Relaxed crystal structures

NaAg2BaTe4 (I4mm), relaxed in r2SCAN+rVV10:
{"group": "I4mm", "cell": {"a": 4.483, "c": 23.123}, "sites": [["Na", "2a", 0, 0, 0], ["Ag", "4b", 0, 0.5, 0.1194], ["Ba", "2a", 0, 0, 0.7592], ["Te", "2a", 0, 0, 0.2021], ["Te", "2a", 0, 0, 0.5438], ["Te", "4b", 0, 0.5, 0.381]]}

KAg2BaTe4 (I4mm), relaxed in r2SCAN+rVV10:
{"group": "I4mm", "cell": {"a": 4.527, "c": 23.958}, "sites": [["K", "2a", 0, 0, 0], ["Ag", "4b", 0, 0.5, 0.1301], ["Ba", "2a", 0, 0, 0.7628], ["Te", "2a", 0, 0, 0.2088], ["Te", "2a", 0, 0, 0.5593], ["Te", "4b", 0, 0.5, 0.3794]]}

KAg2LaTe4 (I4mm), relaxed in r2SCAN+rVV10:
{"group": "I4mm", "cell": {"a": 4.573, "c": 22.412}, "sites": [["K", "2a", 0, 0, 0], ["Ag", "4b", 0, 0.5, 0.1386], ["La", "2a", 0, 0, 0.7736], ["Te", "2a", 0, 0, 0.2238], ["Te", "2a", 0, 0, 0.5651], ["Te", "4b", 0, 0.5, 0.376]]}

KAg2LaTe4 (Cc), relaxed in r2SCAN+rVV10:
{"group": "Cc", "cell": {"a": 22.664, "b": 4.601, "c": 9.25, "beta": 101.81}, "sites": [["K", "4a", 0, 0.0004, 0], ["Ag", "4a", 0.1382, -0.0016, 0.318], ["Ag", "4a", 0.1381, 0.4962, 0.0693], ["La", "4a", 0.2732, 0.4989, 0.3863], ["Te", "4a", 0.0651, 0.5017, 0.7828], ["Te", "4a", 0.2234, 0.0107, 0.6114], ["Te", "4a", 0.3754, 0.0016, 0.9379], ["Te", "4a", 0.3762, 0.4156, 0.1879]]}

TlAg2SrTe4 (I4mm), relaxed in r2SCAN+rVV10:
{"group": "I4mm", "cell": {"a": 4.445, "c": 23.659}, "sites": [["Tl", "2a", 0, 0, 0], ["Ag", "4b", 0, 0.5, 0.1309], ["Sr", "2a", 0, 0, 0.7619], ["Te", "2a", 0, 0, 0.2132], ["Te", "2a", 0, 0, 0.5559], ["Te", "4b", 0, 0.5, 0.3745]]}

LaAgAs2 (Imm2), relaxed in r2SCAN+rVV10:
{"group": "Imm2", "cell": {"a": 4.069, "b": 21.432, "c": 4.129}, "sites": [["La", "4d", 0, 0.1159, 0], ["Ag", "4d", 0, 0.2504, 0.5022], ["As", "4d", 0, 0.3354, 0.0002], ["As", "2a", 0, 0, 0.5256], ["As", "2b", 0, 0.5, 0.4122]]}

LaAcAg2As4 (Cm), relaxed in r2SCAN+rVV10:
{"group": "Cm", "cell": {"a": 22.121, "b": 4.116, "c": 4.18, "beta": 101.06}, "sites": [["La", "2a", 0.1134, 0, 0.1134], ["Ac", "2a", 0.8807, 0, 0.8844], ["Ag", "2a", 0.2442, 0, 0.748], ["Ag", "2a", 0.7434, 0, 0.2472], ["As", "2a", 0.6603, 0, 0.6611], ["As", "2a", 0.3266, 0, 0.3301], ["As", "2a", -0.0001, 0, 0.5279], ["As", "2a", 0.4995, 0, 0.9058]]}

LaAcAg2P4 (Cm), relaxed in r2SCAN+rVV10:
{"group": "Cm", "cell": {"a": 21.735, "b": 3.946, "c": 4.103, "beta": 101.12}, "sites": [["La", "2a", 0.1141, 0, 0.1141], ["Ac", "2a", 0.8858, 0, 0.891], ["Ag", "2a", 0.2475, 0, 0.7524], ["Ag", "2a", 0.7462, 0, 0.251], ["P", "2a", 0.6646, 0, 0.6656], ["P", "2a", 0.3285, 0, 0.3334], ["P", "2a", 0.003, 0, 0.5356], ["P", "2a", 0.5022, 0, 0.8636]]}

LaAcAg2As4 (Cmm2), relaxed in r2SCAN+rVV10:
{"group": "Cmm2", "cell": {"a": 5.876, "b": 21.537, "c": 5.935}, "sites": [["La", "4e", 0, 0.1204, 0], ["Ac", "4e", 0, 0.3867, 0.5019], ["Ag", "4c", 0.25, 0.25, 0.2508], ["Ag", "4c", 0.25, 0.25, 0.7483], ["As", "4e", 0, 0.1661, 0.5], ["As", "4e", 0, 0.333, 0.001], ["As", "4d", 0.2141, 0, 0.2258], ["As", "4d", 0.2845, 0, 0.8107]]}

LaAcAg2As4 (Cm), relaxed in PBEsol:
{"group": "Cm", "cell": {"a": 21.683, "b": 4.103, "c": 4.149, "beta": 101.16}, "sites": [["La", "2a", 0.1134, 0, 0.1134], ["Ac", "2a", 0.8798, 0, 0.8823], ["Ag", "2a", 0.2434, 0, 0.747], ["Ag", "2a", 0.7429, 0, 0.2465], ["As", "2a", 0.6594, 0, 0.6602], ["As", "2a", 0.3258, 0, 0.3285], ["As", "2a", -0.0003, 0, 0.5225], ["As", "2a", 0.4993, 0, 0.9131]]}

LaYAg2As4 (Cm), relaxed in r2SCAN+rVV10:
{"group": "Cm", "cell": {"a": 21.62, "b": 3.991, "c": 4.045, "beta": 100.67}, "sites": [["La", "2a", 0.1134, 0, 0.1134], ["Y", "2a", 0.8835, 0, 0.8817], ["Ag", "2a", 0.2524, 0, 0.7537], ["Ag", "2a", 0.7517, 0, 0.2527], ["As", "2a", 0.6636, 0, 0.6637], ["As", "2a", 0.341, 0, 0.3396], ["As", "2a", -0.0056, 0, 0.5153], ["As", "2a", 0.4945, 0, 0.9205]]}

LaAcAg2Sb4 (Cm), relaxed in r2SCAN+rVV10:
{"group": "Cm", "cell": {"a": 22.718, "b": 4.425, "c": 4.441, "beta": 101.29}, "sites": [["La", "2a", 0.1155, 0, 0.1155], ["Ac", "2a", 0.8773, 0, 0.8777], ["Ag", "2a", 0.243, 0, 0.7436], ["Ag", "2a", 0.7428, 0, 0.2435], ["Sb", "2a", 0.6611, 0, 0.6613], ["Sb", "2a", 0.3241, 0, 0.3246], ["Sb", "2a", -0.0008, 0, 0.5015], ["Sb", "2a", 0.4991, 0, 0.9825]]}

LaAcAg2As4 (Cm), relaxed in r2SCAN:
{"group": "Cm", "cell": {"a": 22.281, "b": 4.13, "c": 4.2, "beta": 101.03}, "sites": [["La", "2a", 0.1134, 0, 0.1134], ["Ac", "2a", 0.8809, 0, 0.8846], ["Ag", "2a", 0.2443, 0, 0.7483], ["Ag", "2a", 0.7435, 0, 0.2474], ["As", "2a", 0.6606, 0, 0.6614], ["As", "2a", 0.3267, 0, 0.3303], ["As", "2a", 0, 0, 0.5311], ["As", "2a", 0.4995, 0, 0.9058]]}
